Relaxed crystal structures

TaRh3Al2 (P4/mmm), relaxed in r2SCAN:
{"group": "P4/mmm", "cell": {"a": 2.904, "c": 9.95}, "sites": [["Ta", "1a", 0, 0, 0], ["Rh", "1d", 0.5, 0.5, 0.5], ["Rh", "2h", 0.5, 0.5, 0.1913], ["Al", "2g", 0, 0, 0.3438]]}

Rh3Al2S (I4/mmm), relaxed in r2SCAN:
{"group": "I4/mmm", "cell": {"a": 4.01, "c": 22.806}, "sites": [["Rh", "4c", 0, 0.5, 0], ["Rh", "8g", 0, 0.5, 0.1431], ["Al", "4e", 0, 0, 0.0674], ["Al", "4e", 0, 0, 0.4268], ["S", "4e", 0, 0, 0.1971]]}

Rh3Al2 (I4/mmm), relaxed in r2SCAN:
{"group": "I4/mmm", "cell": {"a": 2.925, "c": 15.664}, "sites": [["Rh", "2a", 0, 0, 0], ["Rh", "4e", 0, 0, 0.1887], ["Al", "4e", 0, 0, 0.4017]]}

PbAl2S3 (P-3m1), relaxed in r2SCAN:
{"group": "P-3m1", "cell": {"a": 3.565, "c": 25.381}, "sites": [["Pb", "2d", "1/3", "2/3", 0.0507], ["S", "2d", "2/3", "1/3", 0.2021], ["Al", "2d", "1/3", "2/3", 0.2422], ["S", "2d", "1/3", "2/3", 0.3275], ["Al", "2c", 0, 0, 0.3877], ["S", "2d", "2/3", "1/3", 0.4308]]}

TlAl2S3 (P-3m1), relaxed in r2SCAN:
{"group": "P-3m1", "cell": {"a": 3.553, "c": 25.515}, "sites": [["Tl", "2d", "1/3", "2/3", 0.0548], ["S", "2d", "2/3", "1/3", 0.2027], ["Al", "2d", "1/3", "2/3", 0.2428], ["S", "2d", "1/3", "2/3", 0.3277], ["Al", "2c", 0, 0, 0.3877], ["S", "2d", "2/3", "1/3", 0.4308]]}

Pb2Al2S3 (P-3m1), relaxed in r2SCAN:
{"group": "P-3m1", "cell": {"a": 3.553, "c": 31.555}, "sites": [["Pb", "2d", "1/3", "2/3", 0.0487], ["Pb", "2c", 0, 0, 0.1346], ["S", "2d", "1/3", "2/3", 0.2593], ["Al", "2c", 0, 0, 0.2918], ["S", "2c", 0, 0, 0.3604], ["Al", "2d", "2/3", "1/3", 0.4089], ["S", "2d", "1/3", "2/3", 0.4437]]}

PbAl2S3 (P-3m1), relaxed in r2SCAN:
{"group": "P-3m1", "cell": {"a": 3.562, "c": 50.169}, "sites": [["Pb", "2d", "1/3", "2/3", 0.0306], ["Pb", "2c", 0, 0, 0.0843], ["S", "2d", "1/3", "2/3", 0.1628], ["Al", "2c", 0, 0, 0.183], ["S", "2c", 0, 0, 0.2263], ["Al", "2d", "2/3", "1/3", 0.2565], ["S", "2d", "1/3", "2/3", 0.2785], ["S", "2d", "2/3", "1/3", 0.349], ["Al", "2d", "1/3", "2/3", 0.3691], ["S", "2d", "1/3", "2/3", 0.4124], ["Al", "2c", 0, 0, 0.4427], ["S", "2d", "2/3", "1/3", 0.4647]]}

HgAl2S3 (P-3m1), relaxed in r2SCAN:
{"group": "P-3m1", "cell": {"a": 3.566, "c": 48.598}, "sites": [["Hg", "2d", "1/3", "2/3", 0.0275], ["Hg", "2c", 0, 0, 0.0828], ["S", "2d", "1/3", "2/3", 0.1526], ["Al", "2c", 0, 0, 0.1733], ["S", "2c", 0, 0, 0.218], ["Al", "2d", "2/3", "1/3", 0.2492], ["S", "2d", "1/3", "2/3", 0.2719], ["S", "2d", "2/3", "1/3", 0.3444], ["Al", "2d", "1/3", "2/3", 0.365], ["S", "2d", "1/3", "2/3", 0.4098], ["Al", "2c", 0, 0, 0.441], ["S", "2d", "2/3", "1/3", 0.4637]]}

PbAl2S3 (P-3m1), relaxed in r2SCAN:
{"group": "P-3m1", "cell": {"a": 3.563, "c": 74.244}, "sites": [["Pb", "2d", "1/3", "2/3", 0.0189], ["Pb", "2c", 0, 0, 0.0597], ["Pb", "2d", "2/3", "1/3", 0.0958], ["S", "2c", 0, 0, 0.1481], ["Al", "2d", "2/3", "1/3", 0.1616], ["S", "2d", "2/3", "1/3", 0.1909], ["Al", "2d", "1/3", "2/3", 0.2112], ["S", "2c", 0, 0, 0.2262], ["S", "2d", "1/3", "2/3", 0.2731], ["Al", "2c", 0, 0, 0.2865], ["S", "2c", 0, 0, 0.3159], ["Al", "2d", "2/3", "1/3", 0.3361], ["S", "2d", "1/3", "2/3", 0.3511], ["S", "2d", "2/3", "1/3", 0.3981], ["Al", "2d", "1/3", "2/3", 0.4116], ["S", "2d", "1/3", "2/3", 0.4409], ["Al", "2c", 0, 0, 0.4613], ["S", "2d", "2/3", "1/3", 0.4763]]}

HgAl2S3 (P-3m1), relaxed in r2SCAN:
{"group": "P-3m1", "cell": {"a": 3.566, "c": 72.19}, "sites": [["Hg", "2d", "1/3", "2/3", 0.0184], ["Hg", "2c", 0, 0, 0.0552], ["Hg", "2d", "2/3", "1/3", 0.0924], ["S", "2c", 0, 0, 0.1392], ["Al", "2d", "2/3", "1/3", 0.153], ["S", "2d", "2/3", "1/3", 0.1832], ["Al", "2d", "1/3", "2/3", 0.204], ["S", "2c", 0, 0, 0.2194], ["S", "2d", "1/3", "2/3", 0.2672], ["Al", "2c", 0, 0, 0.281], ["S", "2c", 0, 0, 0.3112], ["Al", "2d", "2/3", "1/3", 0.332], ["S", "2d", "1/3", "2/3", 0.3474], ["S", "2d", "2/3", "1/3", 0.3953], ["Al", "2d", "1/3", "2/3", 0.4091], ["S", "2d", "1/3", "2/3", 0.4393], ["Al", "2c", 0, 0, 0.4602], ["S", "2d", "2/3", "1/3", 0.4756]]}

PbAl2S3 (P-3m1), relaxed in r2SCAN:
{"group": "P-3m1", "cell": {"a": 3.564, "c": 72.925}, "sites": [["Pb", "2d", "1/3", "2/3", 0.0193], ["Pb", "2c", 0, 0, 0.0609], ["Pb", "2d", "2/3", "1/3", 0.098], ["S", "2c", 0, 0, 0.1467], ["Al", "2d", "1/3", "2/3", 0.1622], ["S", "2d", "2/3", "1/3", 0.1825], ["Al", "2d", "2/3", "1/3", 0.2125], ["S", "2c", 0, 0, 0.226], ["S", "2d", "2/3", "1/3", 0.2717], ["Al", "2c", 0, 0, 0.2872], ["S", "2d", "1/3", "2/3", 0.3075], ["Al", "2d", "1/3", "2/3", 0.3375], ["S", "2d", "2/3", "1/3", 0.351], ["S", "2d", "1/3", "2/3", 0.3968], ["Al", "2d", "2/3", "1/3", 0.4122], ["S", "2c", 0, 0, 0.4326], ["Al", "2c", 0, 0, 0.4626], ["S", "2d", "1/3", "2/3", 0.4762]]}

PbAl2S3 (P-31m), relaxed in r2SCAN:
{"group": "P-31m", "cell": {"a": 6.448, "c": 8.327}, "sites": [["Pb", "1a", 0, 0, 0], ["Pb", "1b", 0, 0, 0.5], ["Al", "4h", "1/3", "2/3", 0.1544], ["S", "6k", 0.3399, 0, 0.2581]]}
